Relaxed structures: Mo(110) on CaO(001) (rock salt structure)

The metal film is strained to fit the substrate, and the learned potential PET-MAD placed it. DFT then relaxed the substrate's upper half and the film's two nearest planes, with the rest of the film rigid.

The interface (24 Ca, 40 Mo and 24 O atoms), relaxed in r2SCAN+rVV10:
88
Lattice="3.3798 6.7596 0 -6.7596 6.7596 0 0 0 27.9965" pbc="T T F"
O 0 -0.001 5.522
Ca -1.69 1.689 5.5
O -3.38 3.379 5.522
O 0 3.379 5.522
Ca -5.07 5.069 5.5
Ca -1.69 5.069 5.5
Ca 1.69 5.069 5.5
O -3.38 6.759 5.522
O 0 6.759 5.522
Ca -5.07 8.449 5.5
Ca -1.69 8.449 5.5
O -3.38 10.139 5.522
Ca 0 0 7.859
O -1.69 1.69 7.859
Ca -3.38 3.38 7.859
Ca 0 3.38 7.859
O -5.07 5.07 7.859
O -1.69 5.07 7.859
O 1.69 5.07 7.859
Ca -3.38 6.76 7.859
Ca 0 6.76 7.859
O -5.07 8.45 7.859
O -1.69 8.45 7.859
Ca -3.38 10.139 7.859
Ca -1.68 1.681 10.242
O 0.003 3.379 10.24
Ca -5.067 5.071 10.221
Ca 1.687 5.076 10.243
Ca -1.687 8.447 10.22
Ca -1.674 5.075 10.26
O -6.721 6.72 10.276
O -3.376 6.759 10.316
O -0.032 6.797 10.276
Ca -5.079 8.443 10.261
O -3.314 10.137 10.332
O -0.058 10.139 10.331
O -1.677 1.686 12.483
O -1.688 5.117 12.519
O 1.688 5.069 12.483
O -5.061 8.4 12.517
Ca -0.058 0.081 12.744
Ca -3.208 3.359 12.728
Ca 0.005 3.379 12.681
Ca 0.068 6.677 12.743
Ca -3.373 6.759 12.747
Ca -3.541 10.156 12.736
O -1.731 8.529 13.203
O -1.624 11.742 13.2
Mo -1.78 8.684 15.182
Mo -1.558 11.582 15.178
Mo -2.208 6.026 15.805
Mo -4.496 7.461 15.812
Mo -0.15 2.013 15.886
Mo -2.577 3.357 15.882
Mo 0.207 4.719 15.884
Mo 2.898 6.047 15.878
Mo 0.537 7.442 15.876
Mo -4.129 10.128 15.888
Mo -3.532 5.387 17.948
Mo 1.216 2.685 17.99
Mo -1.156 4.047 17.988
Mo 1.551 5.391 17.997
Mo -5.859 6.718 17.963
Mo -0.84 6.771 17.963
Mo -3.166 8.102 17.951
Mo 1.889 8.1 17.995
Mo -0.51 9.464 17.952
Mo -2.808 10.783 17.952
Mo -0.138 2.013 20.21
Mo -2.504 3.365 20.21
Mo 0.2 4.717 20.21
Mo -2.166 6.069 20.21
Mo 2.904 6.069 20.21
Mo -4.532 7.421 20.21
Mo 0.538 7.421 20.21
Mo -1.828 8.773 20.21
Mo -4.194 10.125 20.21
Mo -1.49 11.477 20.21
Mo 1.214 2.689 22.433
Mo -1.152 4.041 22.433
Mo -3.518 5.393 22.433
Mo 1.552 5.393 22.433
Mo -5.884 6.745 22.433
Mo -0.814 6.745 22.433
Mo -3.18 8.097 22.433
Mo 1.89 8.097 22.433
Mo -0.476 9.449 22.433
Mo -2.842 10.801 22.433

The substrate's slab alone (24 Ca and 24 O atoms), relaxed in r2SCAN+rVV10:
48
Lattice="3.3798 6.7596 0 -6.7596 6.7596 0 0 0 27.9965" pbc="T T F"
O 0 -0.001 5.522
Ca -1.69 1.689 5.5
O -3.38 3.379 5.522
O 0 3.379 5.522
Ca -5.07 5.069 5.5
Ca -1.69 5.069 5.5
Ca 1.69 5.069 5.5
O -3.38 6.759 5.522
O 0 6.759 5.522
Ca -5.07 8.449 5.5
Ca -1.69 8.449 5.5
O -3.38 10.139 5.522
Ca 0 0 7.859
O -1.69 1.69 7.859
Ca -3.38 3.38 7.859
Ca 0 3.38 7.859
O -5.07 5.07 7.859
O -1.69 5.07 7.859
O 1.69 5.07 7.859
Ca -3.38 6.76 7.859
Ca 0 6.76 7.859
O -5.07 8.45 7.859
O -1.69 8.45 7.859
Ca -3.38 10.139 7.859
O 0 0 10.268
Ca -1.69 1.69 10.257
O -3.38 3.38 10.268
O 0 3.38 10.268
Ca -5.07 5.07 10.257
Ca -1.69 5.07 10.257
Ca 1.69 5.07 10.257
O -3.38 6.76 10.268
O 0 6.759 10.268
Ca -5.07 8.449 10.257
Ca -1.69 8.449 10.257
O -3.38 10.139 10.268
Ca 0 0 12.62
O -1.69 1.69 12.596
Ca -3.38 3.38 12.62
Ca 0 3.38 12.62
O -5.07 5.069 12.596
O -1.69 5.069 12.596
O 1.69 5.069 12.596
Ca -3.38 6.76 12.62
Ca 0 6.759 12.62
O -5.07 8.449 12.596
O -1.69 8.449 12.596
Ca -3.38 10.139 12.62

The strained film alone (40 Mo atoms), relaxed in r2SCAN+rVV10:
40
Lattice="3.3798 6.7596 0 -6.7596 6.7596 0 0 0 27.9965" pbc="T T F"
Mo 0.163 2.022 14.928
Mo -2.203 3.374 14.928
Mo -4.569 4.725 14.928
Mo 0.501 4.725 14.928
Mo -1.865 6.077 14.928
Mo -4.231 7.429 14.928
Mo 0.839 7.429 14.928
Mo -1.527 8.781 14.928
Mo -3.893 10.133 14.928
Mo -3.555 12.837 14.928
Mo -1.192 1.345 17.073
Mo -0.854 4.048 17.073
Mo -3.219 5.4 17.073
Mo 1.85 5.4 17.073
Mo -5.585 6.752 17.073
Mo -0.516 6.752 17.073
Mo -2.881 8.104 17.073
Mo -5.247 9.456 17.073
Mo -0.178 9.456 17.073
Mo -2.544 10.808 17.073
Mo 0.162 2.022 19.302
Mo -2.204 3.374 19.302
Mo -4.569 4.725 19.302
Mo 0.5 4.725 19.302
Mo -1.866 6.077 19.302
Mo -4.231 7.429 19.302
Mo 0.838 7.429 19.302
Mo -1.528 8.781 19.302
Mo -3.893 10.133 19.302
Mo -3.555 12.837 19.302
Mo -1.19 1.346 21.524
Mo -0.852 4.049 21.524
Mo -3.217 5.401 21.524
Mo 1.852 5.401 21.524
Mo -5.583 6.753 21.524
Mo -0.514 6.753 21.524
Mo -2.879 8.105 21.524
Mo -5.245 9.457 21.524
Mo -0.176 9.457 21.524
Mo -2.542 10.809 21.524
